Relaxed surfaces of InPbPdPt (Cmcm)

Miller indices refer to the conventional cell with roughly a = 3.8 Å, b = 20.0 Å, c = 4.1 Å. A slab's termination, or an adsorbate's site, needn't be the most stable one. Unless it was free, the lattice is the bulk crystal's, which may come from another functional.

A (010) slab (4 In, 4 Pb, 4 Pd and 4 Pt atoms), relaxed in r2SCAN:
16
Lattice="3.819 0 0 0 4.122 0 0 0 32.2386" pbc="T T F"
Pb 0 3.092 7.171
Pt 1.91 1.031 8.07
In 0 1.031 9.962
Pd 1.91 3.092 10.145
Pd 1.91 1.031 12.183
In 0 3.092 12.271
Pt 1.91 3.092 14.243
Pb 0 1.031 15.026
Pb 1.91 3.092 17.212
Pt 0 1.031 17.996
In 1.91 1.031 19.967
Pd 0 3.092 20.056
Pd 0 1.031 22.094
In 1.91 3.092 22.276
Pt 0 3.092 24.169
Pb 1.91 1.031 25.068

A (131) slab (8 In, 8 Pb, 8 Pd and 8 Pt atoms), relaxed in r2SCAN:
32
Lattice="5.6192 0 0 -1.7259 10.8383 0 0 0 23.6393" pbc="T T F"
Pt 1.396 5.246 7.537
Pb 4.204 5.923 7.498
In -0.073 2.906 7.664
In 1.614 0.302 7.989
Pd 2.75 2.814 8.033
Pb 1.485 8.148 8.189
Pd 4.395 0.46 8.355
Pt -1.349 8.808 8.641
Pt 4.614 4.235 9.975
Pb 1.788 4.902 10.194
Pd 0.545 1.822 10.32
In 3.335 1.874 10.478
In 3.156 10.066 10.749
Pd 0.358 10.232 10.681
Pb -0.992 6.973 10.787
Pt 1.797 7.715 11.067
Pt 2.096 3.123 12.572
In 0.737 0.772 12.891
Pb 4.885 3.865 12.852
Pd 3.535 0.606 12.958
In 0.559 8.965 13.161
Pd 3.348 9.017 13.319
Pb 2.105 5.936 13.445
Pt -0.721 6.603 13.664
Pt 5.242 2.031 14.999
Pd -0.501 10.378 15.284
Pb 2.408 2.69 15.45
Pd 1.144 8.024 15.606
In 2.28 10.537 15.651
In 3.967 7.933 15.975
Pb -0.311 4.915 16.142
Pt 2.497 5.592 16.102

A (151) slab (10 In, 10 Pb, 10 Pd and 10 Pt atoms), relaxed in r2SCAN:
40
Lattice="5.6192 0 0 0.8696 12.2009 0 0 0 24.6484" pbc="T T F"
Pb 4.183 10.558 7.237
In 1.654 1.197 7.56
In 5.597 3.678 7.744
Pt 1.332 11.023 7.805
Pd 4.412 1.184 7.957
Pd 2.825 3.605 8.031
Pt 1.406 5.974 8.075
Pb 4.21 6.644 8.095
Pb 1.514 8.574 9.146
Pt 4.322 9.274 9.828
Pd 2.975 11.905 10.01
In 5.746 11.686 10.05
Pt 4.597 4.581 10.224
Pd 0.464 2.108 10.302
In 3.269 2.191 10.263
Pb 1.763 5.124 10.652
Pb 4.597 7.048 11.644
Pt 1.752 7.714 11.967
In 3.074 10.075 12.1
Pd 5.888 10.147 12.27
Pd 3.624 0.446 12.379
In 0.82 0.517 12.548
Pt 2.141 2.879 12.682
Pb 4.915 3.544 13.005
Pb 2.13 5.469 13.996
Pd 3.429 8.485 14.347
Pt 4.916 6.012 14.424
In 0.624 8.401 14.385
Pd 1.787 10.888 14.638
In 4.637 11.108 14.598
Pt 5.19 1.319 14.82
Pb 2.38 2.019 15.502
Pb 5.303 3.949 16.553
Pt 2.487 4.619 16.574
Pd 1.069 6.988 16.617
Pd 5.101 9.409 16.692
Pt 3.431 11.77 16.843
In 3.915 6.915 16.905
In 2.24 9.395 17.089
Pb 5.33 0.035 17.411
